Relaxed structures: P6322 Ni3N(0001) on Fm-3m Ir2P(111)

3 cells of Ni3N(0001) on 4 of Ir2P(111), with [01-10] along [10-1]; the film is strained by −1.2% and −1.2% in the plane and +1.7% along its normal. The learned potential PET-MAD placed the film on the substrate, for up to three pairs of terminations. DFT then relaxed up to 6 Å on each side of the interface, with the rest of the substrate held and the rest of the film rigid, and the same atoms of each slab alone.

The interface (32 Ir, 18 N, 54 Ni and 16 P atoms), relaxed in r2SCAN+rVV10:
120
Lattice="7.822 0 0 -3.911 6.774 0 0 0 38.4" pbc="T T F"
Ir 0.003 2.253 6.894
Ir 3.914 2.253 6.894
Ir -1.952 5.641 6.894
Ir 1.959 5.641 6.894
P -1.952 3.384 7.554
P 1.959 3.384 7.554
P -3.907 6.771 7.554
P 0.004 6.771 7.554
Ir 1.959 1.127 8.454
Ir 5.87 1.127 8.454
Ir 0.003 4.514 8.454
Ir 3.914 4.514 8.454
Ir -1.954 3.386 9.995
Ir 1.957 3.386 9.995
Ir -3.91 6.773 9.995
Ir 0.001 6.773 9.995
P 1.956 1.13 10.814
P 5.867 1.13 10.814
P 0.001 4.517 10.814
P 3.911 4.517 10.814
Ir 0 2.258 11.604
Ir 3.911 2.258 11.604
Ir -1.956 5.645 11.604
Ir 1.956 5.645 11.604
Ir 1.952 1.131 13.205
Ir 5.868 1.129 13.202
Ir 0.002 4.513 13.217
Ir 3.912 4.518 13.204
P 0.001 2.263 13.991
P 3.914 2.258 14
P -1.955 5.642 13.993
P 1.955 5.641 13.993
Ir 3.912 0.012 14.808
Ir 7.819 0 14.797
Ir 1.981 3.379 14.828
Ir 5.852 3.376 14.823
Ir 3.915 2.248 16.441
Ir 0.009 2.264 16.359
Ir -1.958 5.64 16.371
Ir 1.954 5.646 16.377
P 3.914 0.007 17.186
P -1.941 3.383 17.23
P 1.949 3.374 17.246
P 3.906 6.767 17.168
Ir -0.006 4.538 17.934
Ir 1.895 1.077 17.99
Ir 5.937 1.12 17.996
Ir 3.917 4.55 17.982
Ni 1.647 3.358 19.569
Ni -1.229 3.318 19.807
Ni -2.407 5.722 19.83
Ni 0.127 1.161 19.866
Ni 2.726 5.71 19.9
Ni 4.16 3.402 20.103
Ni 0.24 5.725 20.056
Ni 2.842 1.063 20.178
Ni 5.234 1.197 20.252
N -1.155 4.856 20.87
N 6.694 0.39 20.997
N 2.739 2.696 20.959
Ni 1.431 1.882 22.032
Ni 0.182 4.133 21.994
Ni 2.724 4.2 22.048
Ni -3.699 6.424 22.05
Ni 6.674 1.919 22.09
Ni 5.404 4.147 22.072
Ni -1.144 6.355 22.102
Ni 1.484 6.383 22.139
Ni 4.023 1.944 22.196
N 0.169 2.664 23.128
N 4.075 4.911 23.121
N 4.059 0.374 23.165
Ni 0.184 1.136 24.207
Ni 2.724 1.127 24.224
Ni 5.374 1.174 24.223
Ni -1.162 3.392 24.206
Ni 1.474 3.431 24.194
Ni 4.093 3.412 24.224
Ni 0.191 5.623 24.216
Ni 2.761 5.649 24.215
Ni -2.447 5.681 24.212
N 6.679 0.392 25.279
N 2.768 2.65 25.279
N -1.142 4.908 25.279
Ni 6.662 1.913 26.349
Ni 2.751 4.171 26.349
Ni -1.16 6.429 26.349
Ni 1.463 1.876 26.352
Ni 4.091 1.908 26.355
Ni 5.374 4.134 26.352
Ni 0.18 4.166 26.355
Ni 1.463 6.392 26.352
Ni 4.091 6.424 26.355
N 4.073 0.393 27.424
N 0.162 2.651 27.424
N 4.073 4.909 27.424
Ni 0.178 1.123 28.48
Ni 2.739 1.143 28.477
Ni 5.387 1.173 28.481
Ni -1.172 3.401 28.477
Ni 1.476 3.431 28.481
Ni 4.089 3.381 28.48
Ni 0.178 5.639 28.48
Ni -2.435 5.689 28.481
Ni 2.739 5.659 28.477
N 6.679 0.393 29.582
N 2.768 2.651 29.582
N -1.143 4.909 29.582
Ni 1.437 1.882 30.64
Ni 4.099 1.879 30.64
Ni 6.686 1.935 30.634
Ni 0.188 4.137 30.64
Ni 5.348 4.14 30.64
Ni 2.775 4.193 30.634
Ni 1.437 6.398 30.64
Ni 4.099 6.395 30.64
Ni -1.136 6.451 30.634
N 4.076 0.393 31.562
N 0.165 2.651 31.562
N 4.076 4.909 31.562

The strained slab of P6322 Ni3N(0001) alone (18 N and 54 Ni atoms), relaxed in r2SCAN+rVV10:
72
Lattice="7.822 0 0 -3.911 6.774 0 0 0 25.6" pbc="T T F"
Ni 2.763 1.064 7.039
Ni 0.237 1.171 7.04
Ni 5.317 1.188 7.042
Ni -1.148 3.322 7.039
Ni 1.407 3.446 7.042
Ni 4.148 3.429 7.04
Ni 2.763 5.58 7.039
Ni -2.504 5.704 7.042
Ni 0.237 5.687 7.04
N 6.684 0.388 7.859
N 2.773 2.646 7.86
N -1.137 4.904 7.859
Ni 1.485 1.874 9.092
Ni 4.087 1.919 9.092
Ni 6.659 1.891 9.091
Ni 2.748 4.149 9.091
Ni 5.396 4.132 9.092
Ni 0.175 4.176 9.092
Ni -1.162 6.407 9.091
Ni 1.486 6.39 9.092
Ni 4.087 6.434 9.092
N 4.077 0.389 10.127
N 0.166 2.647 10.127
N 4.077 4.905 10.127
Ni 0.186 1.128 11.213
Ni 2.751 1.133 11.211
Ni 5.383 1.166 11.213
Ni -1.16 3.391 11.211
Ni 1.472 3.424 11.212
Ni 4.096 3.386 11.213
Ni 0.186 5.644 11.213
Ni 2.751 5.649 11.211
Ni -2.439 5.682 11.212
N 6.684 0.389 12.276
N 2.773 2.647 12.276
N -1.138 4.905 12.276
Ni 1.468 1.873 13.349
Ni 6.667 1.91 13.347
Ni 5.379 4.131 13.349
Ni 2.756 4.168 13.347
Ni -1.155 6.426 13.347
Ni 1.468 6.389 13.349
Ni 4.096 1.905 13.353
Ni 0.185 4.163 13.353
Ni 4.096 6.421 13.353
N 4.078 0.391 14.421
N 0.167 2.648 14.421
N 4.078 4.906 14.421
Ni 0.182 1.12 15.478
Ni 2.744 1.14 15.475
Ni 5.391 1.17 15.478
Ni -1.167 3.398 15.475
Ni 1.481 3.428 15.478
Ni 4.093 3.378 15.478
Ni 0.183 5.636 15.478
Ni -2.43 5.686 15.478
Ni 2.744 5.656 15.475
N 6.684 0.39 16.58
N 2.773 2.648 16.58
N -1.138 4.906 16.58
Ni 1.442 1.879 17.638
Ni 4.103 1.876 17.637
Ni 6.69 1.932 17.632
Ni 0.192 4.134 17.637
Ni 5.353 4.137 17.638
Ni 2.779 4.19 17.632
Ni -1.132 6.448 17.632
Ni 1.442 6.395 17.638
Ni 4.103 6.392 17.637
N 4.081 0.39 18.559
N 0.17 2.648 18.559
N 4.081 4.906 18.559

The interface (32 Ir, 18 N, 54 Ni and 16 P atoms), relaxed in r2SCAN+rVV10:
120
Lattice="7.822 0 0 -3.911 6.774 0 0 0 38.4" pbc="T T F"
Ir 0.003 2.253 7.149
Ir 3.914 2.253 7.149
Ir -1.952 5.641 7.149
Ir 1.959 5.641 7.149
P -1.952 3.384 7.808
P 1.959 3.384 7.808
P -3.907 6.771 7.808
P 0.004 6.771 7.808
Ir 1.959 1.127 8.708
Ir 5.87 1.127 8.708
Ir 0.003 4.514 8.708
Ir 3.914 4.514 8.708
Ir -1.954 3.386 10.249
Ir 1.957 3.386 10.249
Ir -3.91 6.773 10.249
Ir 0.001 6.773 10.249
P 1.956 1.13 11.068
P 5.867 1.13 11.068
P 0.001 4.517 11.068
P 3.911 4.517 11.068
Ir 0 2.258 11.858
Ir 3.911 2.258 11.858
Ir -1.956 5.645 11.858
Ir 1.956 5.645 11.858
Ir 1.939 1.14 13.461
Ir 5.866 1.13 13.493
Ir 0.017 4.525 13.46
Ir 3.91 4.496 13.461
P 0.006 2.245 14.245
P 3.919 2.27 14.246
P -1.956 5.646 14.244
P 1.94 5.647 14.245
Ir 3.853 0.02 15.065
Ir -1.91 3.429 15.065
Ir 1.955 3.389 15.068
Ir 3.924 6.715 15.064
Ir 0.042 2.17 16.664
Ir 3.967 2.34 16.665
Ir 1.858 5.655 16.664
Ir -1.957 5.647 16.815
P 3.905 0.132 17.393
P -1.84 3.327 17.393
P 1.953 3.389 17.391
P 3.8 6.707 17.394
Ir 5.866 1.129 18.363
Ir 2.048 1.259 18.379
Ir 0.063 4.376 18.378
Ir 3.755 4.533 18.38
N 0.806 0.992 19.813
N 4.617 3.596 19.81
N 0.452 5.589 19.81
Ni 4.582 0.416 20.548
Ni 7.133 0.373 20.544
Ni 5.891 2.604 20.549
Ni 0.643 2.63 20.566
Ni 3.274 2.64 20.559
Ni 1.951 4.913 20.566
Ni 2.093 0.381 20.85
Ni -0.716 4.781 20.853
Ni 4.498 5.012 20.852
N 5.87 1.133 21.733
N 1.957 3.393 21.69
N -1.954 5.65 21.924
Ni -0.657 1.921 22.785
Ni 1.968 1.918 22.824
Ni 4.537 1.863 22.783
Ni 0.676 4.12 22.827
Ni 3.228 4.138 22.826
Ni 1.991 6.393 22.787
Ni -1.944 4.094 22.885
Ni -3.305 6.419 22.885
Ni -0.613 6.436 22.887
N 0.641 1.176 23.907
N 4.535 3.36 23.908
N 0.696 5.64 23.908
Ni 1.965 0.403 24.977
Ni 4.554 0.39 24.973
Ni 7.169 0.37 24.972
Ni 3.248 2.593 24.977
Ni 5.88 2.643 24.972
Ni 0.619 2.674 24.977
Ni -0.636 4.88 24.977
Ni 2.005 4.91 24.977
Ni 4.542 4.894 24.976
N 5.868 1.134 26.047
N 1.957 3.393 26.047
N -1.954 5.651 26.047
Ni -0.65 1.915 27.109
Ni 1.984 1.873 27.107
Ni 4.538 1.872 27.106
Ni -1.927 4.131 27.107
Ni 0.627 4.13 27.106
Ni 3.261 4.173 27.109
Ni -3.284 6.388 27.106
Ni -0.65 6.431 27.109
Ni 1.984 6.389 27.107
N 0.654 1.135 28.177
N 4.565 3.393 28.177
N 0.654 5.651 28.177
Ni 1.976 0.384 29.227
Ni 4.555 0.398 29.227
Ni 7.165 0.363 29.226
Ni 3.254 2.621 29.226
Ni 5.887 2.642 29.227
Ni 0.644 2.656 29.227
Ni -0.657 4.879 29.226
Ni 1.976 4.9 29.227
Ni 4.555 4.914 29.227
N 5.869 1.135 30.418
N 1.958 3.393 30.418
N -1.953 5.651 30.418
Ni 1.974 1.818 31.28
Ni -0.591 1.936 31.276
Ni 4.498 1.914 31.279
Ni -1.938 4.076 31.28
Ni 0.587 4.172 31.279
Ni 3.32 4.194 31.276
Ni 1.974 6.334 31.28
Ni -3.324 6.43 31.279
Ni -0.591 6.452 31.276

The strained slab of P6322 Ni3N(0001) alone (18 N and 54 Ni atoms), relaxed in r2SCAN+rVV10:
72
Lattice="7.822 0 0 -3.911 6.774 0 0 0 25.6" pbc="T T F"
N 0.653 1.135 7.094
N 4.564 3.393 7.094
N 0.653 5.651 7.093
Ni 1.955 0.407 7.984
Ni 4.544 0.367 7.985
Ni 7.196 0.37 7.986
Ni 0.633 2.625 7.985
Ni 3.285 2.628 7.986
Ni 5.866 2.665 7.984
Ni -0.626 4.886 7.986
Ni 1.955 4.923 7.984
Ni 4.544 4.883 7.984
N 5.869 1.134 9.041
N 1.958 3.392 9.041
N -1.953 5.65 9.041
Ni -0.659 1.921 10.125
Ni 1.991 1.878 10.126
Ni 4.541 1.862 10.126
Ni -1.92 4.136 10.126
Ni 0.63 4.12 10.126
Ni 3.252 4.179 10.125
Ni -3.281 6.378 10.126
Ni -0.659 6.437 10.125
Ni 1.991 6.394 10.126
N 0.654 1.135 11.182
N 4.565 3.393 11.182
N 0.654 5.651 11.182
Ni 1.979 0.396 12.253
Ni 4.543 0.393 12.253
Ni 7.173 0.358 12.252
Ni 3.262 2.616 12.252
Ni 0.633 2.651 12.253
Ni 5.89 2.654 12.253
Ni -0.649 4.874 12.252
Ni 1.979 4.912 12.253
Ni 4.543 4.909 12.253
N 5.868 1.135 13.324
N 1.957 3.393 13.324
N -1.954 5.651 13.324
Ni -0.65 1.916 14.387
Ni 1.984 1.873 14.384
Ni 4.538 1.873 14.384
Ni -1.927 4.131 14.384
Ni 0.627 4.131 14.384
Ni 3.261 4.174 14.387
Ni -3.284 6.389 14.384
Ni -0.65 6.432 14.387
Ni 1.984 6.389 14.384
N 0.654 1.136 15.454
N 4.565 3.394 15.454
N 0.654 5.652 15.454
Ni 1.977 0.384 16.504
Ni 4.556 0.399 16.505
Ni 7.165 0.364 16.503
Ni 3.254 2.622 16.503
Ni 5.888 2.642 16.504
Ni 0.645 2.657 16.505
Ni -0.657 4.88 16.503
Ni 1.977 4.9 16.504
Ni 4.556 4.915 16.505
N 5.869 1.135 17.696
N 1.958 3.394 17.696
N -1.953 5.652 17.696
Ni 1.974 1.818 18.558
Ni -0.59 1.937 18.553
Ni 4.499 1.915 18.557
Ni -1.937 4.076 18.558
Ni 0.588 4.173 18.557
Ni 3.321 4.195 18.553
Ni 1.974 6.334 18.558
Ni -3.323 6.431 18.557
Ni -0.59 6.453 18.553
